Relaxed point defects in ZrRuP (P-62m)

Each is one defect in a periodic cell, named by the atoms that it adds and removes. Nearby atoms may have rearranged, and its site needn't be the most stable one. Unless it was free, the lattice is the bulk crystal's, which may come from another functional.

One Zr vacancy (P18Ru18Zr17), relaxed in r2SCAN:
53
Lattice="3.2214 -5.5797 7.6228 -6.4429 0 7.6228 -3.2214 -5.5797 -7.6228" pbc="T T T"
Ru -2.46 -6.95 -5.639
Ru -2.46 -4.209 -5.639
P -3.278 -5.58 -3.818
Ru -4.786 -5.58 -2.029
Ru -2.416 -6.949 -1.877
Ru -2.416 -4.211 -1.877
Zr -1.308 -8.865 -0.008
Zr -4.605 -7.874 0.005
P -9.26 -5.58 0.014
P -3.271 -5.58 -0.001
Zr -0.531 -5.58 -0.008
Zr -4.605 -3.285 0.005
Zr -1.308 -2.294 -0.008
P -3.227 -9.272 1.873
P -6.464 -7.382 1.885
P 0.008 -7.423 1.917
Ru -2.411 -6.946 1.882
Ru -2.411 -4.213 1.882
P -6.464 -3.777 1.885
P 0.008 -3.736 1.917
P -3.227 -1.887 1.873
Ru -4.784 -5.58 2.025
Zr -1.36 -8.828 3.794
Zr -4.561 -7.911 3.808
Zr -7.003 -5.58 3.819
P -3.21 -5.58 3.798
Zr -4.561 -3.249 3.808
Zr -1.36 -2.332 3.794
Zr -0.519 -5.58 3.871
Ru -5.671 -9.792 5.659
P -3.237 -9.37 5.741
P -0.023 -7.473 5.741
P -6.432 -7.435 5.704
Ru -2.451 -6.947 5.702
Ru -2.451 -4.212 5.702
P -6.432 -3.724 5.704
P -0.023 -3.687 5.741
P -3.237 -1.789 5.741
Ru -5.671 -1.368 5.659
Ru -4.805 -5.58 5.75
Ru 1.643 -5.58 5.902
Zr -4.577 -7.988 7.622
P -3.295 -5.58 7.629
Zr -0.608 -5.58 7.613
Zr -4.577 -3.171 7.622
Ru 1.647 -5.58 9.288
Ru -2.432 -6.947 9.528
Ru -2.432 -4.212 9.528
Ru -4.792 -5.58 9.56
Zr -0.503 -5.58 11.368
Zr -4.558 -7.893 11.454
P -3.247 -5.58 11.451
Zr -4.558 -3.267 11.454
